Relaxed structures: I4/mmm BaO2(001) on Fm-3m LiF(100)

5 cells of BaO2(001) on 9 of LiF(100), with [2-10] along [011]; the film is strained by −0.7% and −0.7% in the plane and +0.6% along its normal. The learned potential PET-MAD placed the film on the substrate, for up to three pairs of terminations. DFT then relaxed up to 6 Å on each side of the interface, with the rest of the substrate held and the rest of the film rigid, and the same atoms of each slab alone.

The interface (30 Ba, 81 F, 81 Li and 60 O atoms), relaxed in r2SCAN+rVV10:
252
Lattice="8.4139 0 0 0 8.4139 0 0 0 50.4" pbc="T T F"
F 1.407 1.402 6.747
F 4.212 1.402 6.747
F 7.016 1.402 6.747
F 1.407 4.207 6.747
F 4.212 4.207 6.747
F 7.016 4.207 6.747
F 1.407 7.011 6.747
F 4.212 7.011 6.747
F 7.016 7.011 6.747
Li 0.002 2.803 6.829
Li 2.806 2.803 6.829
Li 5.611 2.803 6.829
Li 0.002 5.607 6.829
Li 2.806 5.607 6.829
Li 5.611 5.607 6.829
Li 0.002 8.412 6.829
Li 2.806 8.412 6.829
Li 5.611 8.412 6.829
F 0.003 -0.001 8.774
F 2.807 -0.001 8.774
F 5.612 -0.001 8.774
Li 1.407 1.404 8.763
Li 4.211 1.404 8.763
Li 7.016 1.404 8.763
F 0.003 2.804 8.774
F 2.807 2.804 8.774
F 5.612 2.804 8.774
Li 1.407 4.209 8.763
Li 4.211 4.209 8.763
Li 7.016 4.209 8.763
F 0.003 5.609 8.774
F 2.807 5.609 8.774
F 5.612 5.609 8.774
Li 1.407 7.013 8.763
Li 4.211 7.013 8.763
Li 7.016 7.013 8.763
Li 0 0 10.762
Li 2.805 0 10.762
Li 5.609 0 10.762
F 1.402 1.402 10.762
F 4.207 1.402 10.762
F 7.012 1.402 10.762
Li 0 2.805 10.762
Li 2.805 2.805 10.762
Li 5.609 2.805 10.762
F 1.402 4.207 10.762
F 4.207 4.207 10.762
F 7.012 4.207 10.762
Li 0 5.609 10.762
Li 2.805 5.609 10.762
Li 5.609 5.609 10.762
F 1.402 7.012 10.762
F 4.207 7.012 10.762
F 7.012 7.012 10.762
F 0 0 12.746
F 2.805 0 12.746
F 5.609 0 12.746
Li 1.402 1.402 12.746
Li 4.207 1.402 12.746
Li 7.012 1.402 12.746
F 0 2.805 12.746
F 2.805 2.805 12.746
F 5.609 2.805 12.746
Li 1.402 4.207 12.746
Li 4.207 4.207 12.746
Li 7.012 4.207 12.746
F 0 5.609 12.746
F 2.805 5.609 12.746
F 5.609 5.609 12.746
Li 1.402 7.012 12.746
Li 4.207 7.012 12.746
Li 7.012 7.012 12.746
Li 0 0 14.729
Li 2.805 0 14.729
Li 5.609 0 14.729
F 1.402 1.402 14.729
F 4.207 1.402 14.729
F 7.012 1.402 14.729
Li 0 2.805 14.729
Li 2.805 2.805 14.729
Li 5.609 2.805 14.729
F 1.402 4.207 14.729
F 4.207 4.207 14.729
F 7.012 4.207 14.729
Li 0 5.609 14.729
Li 2.805 5.609 14.729
Li 5.609 5.609 14.729
F 1.402 7.012 14.729
F 4.207 7.012 14.729
F 7.012 7.012 14.729
F 0 0 16.712
F 2.805 0 16.712
F 5.609 0 16.712
Li 1.402 1.402 16.712
Li 4.207 1.402 16.712
Li 7.012 1.402 16.712
F 0 2.805 16.712
F 2.805 2.805 16.712
F 5.609 2.805 16.712
Li 1.402 4.207 16.712
Li 4.207 4.207 16.712
Li 7.012 4.207 16.712
F 0 5.609 16.712
F 2.805 5.609 16.712
F 5.609 5.609 16.712
Li 1.402 7.012 16.712
Li 4.207 7.012 16.712
Li 7.012 7.012 16.712
Li 5.606 0.005 18.706
Li 8.412 0 18.692
F 1.406 1.403 18.701
F 4.203 1.401 18.706
F 7.012 1.407 18.701
Li 0.003 2.807 18.706
Li 2.797 2.803 18.697
Li 5.61 2.8 18.698
F 1.4 4.211 18.706
F 4.207 4.208 18.697
F 7.013 4.204 18.706
Li 2.801 5.616 18.697
Li 5.614 5.611 18.698
Li 8.408 5.609 18.707
F 1.401 7.009 18.701
F 4.21 7.015 18.706
F 7.008 7.013 18.701
Li 2.804 8.41 18.706
F 8.413 0.001 20.642
F 5.594 0.017 20.718
Li 1.415 1.4 20.701
Li 4.189 1.382 20.711
Li 7.01 1.417 20.699
F 0.015 2.821 20.719
F 2.792 2.804 20.683
F 5.61 2.794 20.683
Li 1.379 4.225 20.713
Li 4.204 4.207 20.652
Li 7.032 4.194 20.714
F 2.802 5.624 20.682
F 5.622 5.612 20.682
F 8.399 5.597 20.719
Li 1.398 6.999 20.702
Li 4.222 7.036 20.714
Li 6.997 7.015 20.701
F 2.818 8.401 20.719
Li 8.411 0.003 22.495
F 4.205 4.209 22.543
Li 2.796 2.847 22.608
Li 5.567 2.803 22.608
Li 2.843 5.618 22.603
Li 5.611 5.57 22.604
F 1.41 1.365 22.668
F 7.048 1.417 22.665
F 1.363 7.003 22.672
F 6.998 7.052 22.67
Li 5.645 0.067 22.795
F 4.155 1.437 22.816
Li 0.063 2.771 22.788
F 6.98 4.159 22.81
F 1.434 4.26 22.807
Li 8.348 5.649 22.806
F 4.258 6.983 22.805
Li 2.767 8.352 22.802
O 5.925 0.858 25.086
O 0.874 2.522 25.087
O 4.23 4.215 25.094
O 7.586 5.908 25.085
O 2.538 7.571 25.086
Ba 0.025 0.006 25.836
Ba 3.409 1.69 25.84
Ba 6.754 3.39 25.841
Ba 1.707 5.035 25.842
Ba 5.054 6.737 25.84
O 5.9 0.806 26.572
O 0.822 2.545 26.573
O 4.232 4.216 26.584
O 7.641 5.886 26.571
O 2.559 7.625 26.572
O 0.023 0.011 28.501
O 3.387 1.698 28.503
O 6.751 3.376 28.502
O 1.71 5.062 28.502
O 5.073 6.739 28.503
Ba 5.914 0.85 29.244
Ba 0.865 2.533 29.245
Ba 4.231 4.216 29.249
Ba 7.598 5.899 29.245
Ba 2.549 7.583 29.245
O 0.025 0.011 29.985
O 3.39 1.694 29.985
O 6.756 3.377 29.985
O 1.707 5.06 29.985
O 5.073 6.743 29.985
O 5.915 0.853 31.921
O 0.867 2.536 31.921
O 4.232 4.219 31.921
O 7.598 5.902 31.921
O 2.549 7.584 31.921
Ba 0.026 0.012 32.667
Ba 3.391 1.695 32.667
Ba 6.757 3.378 32.667
Ba 1.708 5.061 32.667
Ba 5.074 6.743 32.667
O 5.914 0.853 33.413
O 0.866 2.536 33.413
O 4.231 4.218 33.413
O 7.597 5.901 33.413
O 2.549 7.584 33.413
O 0.025 0.012 35.349
O 3.391 1.695 35.349
O 6.756 3.377 35.349
O 1.708 5.06 35.349
O 5.074 6.743 35.349
Ba 5.915 0.854 36.095
Ba 0.867 2.536 36.095
Ba 4.232 4.219 36.095
Ba 7.598 5.902 36.095
Ba 2.55 7.585 36.095
O 0.025 0.011 36.841
O 3.39 1.694 36.841
O 6.756 3.377 36.841
O 1.707 5.06 36.841
O 5.073 6.743 36.841
O 5.915 0.853 38.778
O 0.867 2.536 38.778
O 4.232 4.219 38.778
O 7.598 5.902 38.778
O 2.549 7.584 38.778
Ba 0.023 0.007 39.512
Ba 3.388 1.69 39.512
Ba 6.754 3.373 39.512
Ba 1.705 5.055 39.512
Ba 5.071 6.738 39.512
O 5.911 0.853 40.257
O 0.863 2.536 40.257
O 4.228 4.219 40.257
O 7.594 5.902 40.257
O 2.546 7.585 40.257
O 0.02 0.004 42.17
O 3.385 1.686 42.17
O 6.751 3.369 42.17
O 1.702 5.052 42.17
O 5.068 6.735 42.17
Ba 5.911 0.84 42.906
Ba 0.863 2.523 42.906
Ba 4.229 4.205 42.906
Ba 7.594 5.888 42.906
Ba 2.546 7.571 42.906
O 0.02 0 43.664
O 3.385 1.683 43.664
O 6.751 3.366 43.664
O 1.702 5.049 43.664
O 5.068 6.731 43.664

The strained slab of I4/mmm BaO2(001) alone (30 Ba and 60 O atoms), relaxed in r2SCAN+rVV10:
90
Lattice="8.4139 0 0 0 8.4139 0 0 0 32" pbc="T T F"
O 5.913 0.853 6.703
O 0.865 2.536 6.703
O 4.23 4.219 6.703
O 7.596 5.901 6.703
O 2.548 7.584 6.703
Ba 0.024 0.011 7.474
Ba 3.39 1.694 7.474
Ba 6.755 3.377 7.474
Ba 1.707 5.06 7.474
Ba 5.073 6.742 7.474
O 5.913 0.854 8.194
O 0.865 2.537 8.194
O 4.23 4.219 8.194
O 7.596 5.902 8.194
O 2.547 7.585 8.194
O 0.025 0.017 10.124
O 3.39 1.7 10.124
O 6.756 3.382 10.124
O 1.707 5.065 10.124
O 5.073 6.748 10.124
Ba 5.915 0.857 10.862
Ba 0.867 2.54 10.862
Ba 4.233 4.223 10.862
Ba 7.598 5.906 10.862
Ba 2.55 7.588 10.862
O 0.026 0.018 11.603
O 3.392 1.7 11.603
O 6.757 3.383 11.603
O 1.709 5.066 11.603
O 5.074 6.749 11.603
O 5.917 0.859 13.54
O 0.868 2.542 13.54
O 4.234 4.225 13.54
O 7.599 5.908 13.54
O 2.551 7.59 13.54
Ba 0.027 0.018 14.286
Ba 3.393 1.701 14.286
Ba 6.758 3.384 14.286
Ba 1.71 5.067 14.286
Ba 5.075 6.75 14.286
O 5.916 0.859 15.031
O 0.868 2.542 15.031
O 4.233 4.224 15.031
O 7.599 5.907 15.031
O 2.55 7.59 15.031
O 0.027 0.018 16.968
O 3.392 1.701 16.968
O 6.758 3.384 16.968
O 1.71 5.066 16.968
O 5.075 6.749 16.968
Ba 5.917 0.86 17.714
Ba 0.869 2.542 17.714
Ba 4.234 4.225 17.714
Ba 7.6 5.908 17.714
Ba 2.551 7.591 17.714
O 0.026 0.018 18.46
O 3.392 1.7 18.46
O 6.757 3.383 18.46
O 1.709 5.066 18.46
O 5.074 6.749 18.46
O 5.917 0.859 20.396
O 0.868 2.542 20.396
O 4.234 4.225 20.396
O 7.599 5.908 20.396
O 2.551 7.59 20.396
Ba 0.024 0.013 21.131
Ba 3.39 1.696 21.131
Ba 6.755 3.379 21.131
Ba 1.707 5.061 21.131
Ba 5.072 6.744 21.131
O 5.913 0.859 21.876
O 0.864 2.542 21.876
O 4.23 4.225 21.876
O 7.596 5.908 21.876
O 2.547 7.591 21.876
O 0.021 0.01 23.789
O 3.387 1.692 23.789
O 6.752 3.375 23.789
O 1.704 5.058 23.789
O 5.069 6.741 23.789
Ba 5.913 0.846 24.525
Ba 0.865 2.529 24.525
Ba 4.23 4.212 24.525
Ba 7.596 5.894 24.525
Ba 2.547 7.577 24.525
O 0.021 0.006 25.283
O 3.387 1.689 25.283
O 6.752 3.372 25.283
O 1.704 5.055 25.283
O 5.069 6.738 25.283
